Relaxed structures: P63mc InN(11-20) on P-4m2 Ga2AsP(100) [zincblende (110)]

2 cells of InN(11-20) on 3 of Ga2AsP(100), with [0001] along [001]; the film is strained by −2.8% and −4.3% in the plane and +3.8% along its normal. The learned potential PET-MAD placed the film on the substrate, for up to three pairs of terminations. DFT then relaxed up to 6 Å on each side of the interface, with the rest of the substrate held and the rest of the film rigid, and the same atoms of each slab alone.

The strained slab of P63mc InN(11-20) alone (52 In and 52 N atoms), relaxed in r2SCAN+rVV10:
104
Lattice="0 5.5611 0 -11.7367 0 0 0 0 35.84" pbc="T T F"
N -9.153 0.862 6.84
N -3.284 0.862 6.84
N -11.328 3.642 6.84
N -5.46 3.642 6.84
In -11.094 0.124 7.055
In -5.226 0.124 7.055
In -9.387 2.905 7.056
In -3.518 2.905 7.056
In -8.302 0.261 8.709
In -2.434 0.26 8.709
N -6.275 0.901 8.744
N -0.406 0.9 8.744
In -6.31 3.041 8.709
In -0.442 3.041 8.709
N -8.337 3.681 8.744
N -2.469 3.681 8.744
In -11.24 0.254 10.586
In -5.372 0.254 10.586
N -9.202 0.891 10.571
N -3.333 0.891 10.571
In -9.24 3.034 10.586
In -3.372 3.034 10.586
N -11.279 3.671 10.572
N -5.41 3.671 10.572
In -8.314 0.261 12.41
In -2.446 0.261 12.41
N -6.277 0.899 12.41
N -0.409 0.899 12.41
In -6.299 3.041 12.41
In -0.431 3.041 12.41
N -8.333 3.679 12.41
N -2.464 3.679 12.41
In -11.248 0.261 14.247
In -5.38 0.261 14.247
N -9.211 0.899 14.247
N -3.343 0.899 14.247
In -9.233 3.041 14.247
In -3.365 3.041 14.247
N -11.267 3.679 14.247
N -5.399 3.679 14.247
In -8.314 0.261 16.084
In -2.446 0.261 16.084
N -6.277 0.899 16.084
N -0.409 0.899 16.084
In -6.299 3.041 16.084
In -0.431 3.041 16.084
N -8.333 3.679 16.084
N -2.464 3.679 16.084
In -11.248 0.261 17.921
In -5.38 0.261 17.921
N -9.211 0.899 17.921
N -3.343 0.899 17.921
In -9.233 3.041 17.921
In -3.365 3.041 17.921
N -11.267 3.679 17.921
N -5.399 3.679 17.921
In -8.314 0.261 19.758
In -2.446 0.261 19.758
N -6.277 0.899 19.757
N -0.409 0.899 19.757
In -6.299 3.041 19.758
In -0.431 3.041 19.758
N -8.333 3.679 19.758
N -2.464 3.679 19.758
In -11.248 0.261 21.595
In -5.38 0.261 21.595
N -9.211 0.899 21.594
N -3.343 0.899 21.594
In -9.233 3.041 21.595
In -3.365 3.041 21.595
N -11.267 3.679 21.594
N -5.399 3.679 21.594
In -8.314 0.261 23.431
In -2.446 0.261 23.431
N -6.277 0.899 23.431
N -0.409 0.899 23.431
In -6.299 3.041 23.432
In -0.431 3.041 23.432
N -8.333 3.679 23.431
N -2.464 3.679 23.431
In -11.238 0.252 25.247
In -5.369 0.252 25.247
In -9.243 3.033 25.246
In -3.375 3.033 25.246
N -9.201 0.891 25.275
N -3.333 0.891 25.275
N -11.279 3.671 25.275
N -5.411 3.671 25.275
In -8.294 0.26 27.133
In -2.425 0.26 27.133
N -6.27 0.901 27.091
N -0.402 0.901 27.091
In -6.32 3.041 27.132
In -0.451 3.041 27.132
N -8.344 3.682 27.091
N -2.476 3.682 27.091
In -11.068 0.113 28.752
In -5.2 0.113 28.752
In -9.414 2.894 28.753
In -3.546 2.894 28.753
N -9.142 0.868 29.001
N -3.274 0.868 29.001
N -11.34 3.648 29.001
N -5.471 3.648 29.001

The interface (18 As, 36 Ga, 52 In, 52 N and 18 P atoms), relaxed in r2SCAN+rVV10:
176
Lattice="0 5.5611 0 -11.7367 0 0 0 0 60.48" pbc="T T F"
P -9.78 2.947 7.319
P -5.868 2.947 7.319
P -1.956 2.947 7.319
Ga -7.826 1.808 7.86
Ga -3.914 1.808 7.86
Ga -0.001 1.808 7.86
Ga -9.775 4.116 9.386
Ga -5.863 4.116 9.386
Ga -1.951 4.116 9.386
As -11.732 5.553 9.43
As -7.82 5.553 9.43
As -3.907 5.553 9.43
Ga -11.735 1.444 11.401
Ga -7.823 1.444 11.401
Ga -3.91 1.444 11.401
P -9.779 2.796 11.387
P -5.867 2.796 11.387
P -1.955 2.796 11.387
As -7.824 0 13.348
As -3.912 0 13.348
As 0 0 13.348
Ga -9.781 4.122 13.348
Ga -5.868 4.122 13.348
Ga -1.956 4.122 13.348
Ga -7.824 1.439 15.304
Ga -3.912 1.439 15.304
Ga 0 1.439 15.304
P -9.781 2.781 15.304
P -5.868 2.781 15.304
P -1.956 2.781 15.304
As -7.824 0 17.26
As -3.912 0 17.26
As 0 0 17.26
Ga -9.781 4.122 17.26
Ga -5.868 4.122 17.26
Ga -1.956 4.122 17.26
Ga -7.824 1.439 19.216
Ga -3.912 1.439 19.216
Ga 0 1.439 19.216
P -9.781 2.781 19.216
P -5.868 2.781 19.216
P -1.956 2.781 19.216
As -7.824 0 21.173
As -3.912 0 21.173
As 0 0 21.173
Ga -9.781 4.122 21.173
Ga -5.868 4.122 21.173
Ga -1.956 4.122 21.173
Ga -7.824 1.439 23.129
Ga -3.912 1.439 23.129
Ga 0 1.439 23.129
P -9.781 2.781 23.129
P -5.868 2.781 23.129
P -1.956 2.781 23.129
As -3.888 0.005 25.047
Ga -5.868 4.167 25.03
Ga -9.807 4.095 25.109
Ga -1.929 4.108 25.133
As -7.847 5.546 25.067
As -11.735 5.555 25.131
Ga -7.797 1.5 26.948
Ga -3.912 1.582 26.886
P -5.886 2.877 26.954
P -9.826 2.676 27.056
Ga -0.038 1.298 27.188
P -1.889 2.768 27.154
As -3.867 0.079 28.675
As -7.783 0.159 28.925
Ga -9.475 4.004 28.943
Ga -5.855 4.262 28.911
Ga -2.297 3.923 29.236
As -0.004 5.286 29.28
N -11.288 0.741 30.88
N -9.335 3.583 30.913
In -5.401 2.949 31.014
N -3.104 3.568 30.963
In -9.13 0.245 31.139
In -11.328 2.884 31.086
In -3.529 0.2 31.234
N -5.426 0.943 31.43
In -8.318 2.997 32.831
In -0.419 0.116 32.876
N -2.404 0.793 32.94
In -2.454 2.93 32.889
N -0.389 3.543 32.91
N -6.303 3.628 32.931
N -8.437 0.865 32.994
In -6.373 0.193 33.056
N -11.318 0.784 34.731
In -5.404 2.954 34.745
N -9.22 3.575 34.72
N -3.345 3.578 34.726
In -9.289 0.149 34.804
In -3.372 0.166 34.757
N -5.389 0.824 34.842
In -11.248 2.922 34.774
In -6.323 0.16 36.596
In -0.454 0.16 36.596
N -8.356 0.798 36.596
N -2.488 0.798 36.596
In -8.338 2.941 36.596
In -2.47 2.941 36.596
N -6.301 3.579 36.596
N -0.432 3.579 36.596
In -9.257 0.16 38.433
In -3.388 0.16 38.433
N -11.29 0.798 38.433
N -5.422 0.798 38.433
In -11.272 2.941 38.433
In -5.404 2.941 38.433
N -9.235 3.579 38.433
N -3.366 3.579 38.433
In -6.323 0.16 40.27
In -0.454 0.16 40.27
N -8.356 0.798 40.27
N -2.488 0.798 40.27
In -8.338 2.941 40.27
In -2.47 2.941 40.27
N -6.301 3.579 40.27
N -0.432 3.579 40.27
In -9.257 0.16 42.107
In -3.388 0.16 42.107
N -11.29 0.798 42.107
N -5.422 0.798 42.107
In -11.272 2.941 42.107
In -5.404 2.941 42.107
N -9.235 3.579 42.107
N -3.366 3.579 42.107
In -6.323 0.16 43.944
In -0.454 0.16 43.944
N -8.356 0.798 43.944
N -2.488 0.798 43.944
In -8.338 2.941 43.944
In -2.47 2.941 43.944
N -6.301 3.579 43.944
N -0.432 3.579 43.944
In -9.257 0.16 45.781
In -3.388 0.16 45.781
N -11.29 0.798 45.781
N -5.422 0.798 45.781
In -11.272 2.941 45.781
In -5.404 2.941 45.781
N -9.235 3.579 45.781
N -3.366 3.579 45.781
In -6.323 0.16 47.618
In -0.454 0.16 47.618
N -8.356 0.798 47.617
N -2.488 0.798 47.617
In -8.338 2.941 47.618
In -2.47 2.941 47.618
N -6.301 3.579 47.617
N -0.432 3.579 47.617
In -9.267 0.152 49.433
In -3.399 0.152 49.433
In -11.261 2.932 49.433
In -5.393 2.932 49.433
N -11.303 0.79 49.461
N -5.435 0.79 49.461
N -9.225 3.571 49.461
N -3.356 3.571 49.461
In -6.343 0.16 51.318
In -0.475 0.16 51.318
N -8.368 0.801 51.277
N -2.499 0.801 51.277
In -8.317 2.941 51.319
In -2.449 2.941 51.319
N -6.293 3.582 51.277
N -0.425 3.582 51.277
In -9.438 0.013 52.939
In -3.57 0.013 52.939
In -11.091 2.793 52.938
In -5.223 2.793 52.938
N -11.363 0.767 53.187
N -5.495 0.767 53.187
N -9.166 3.549 53.187
N -3.297 3.549 53.187
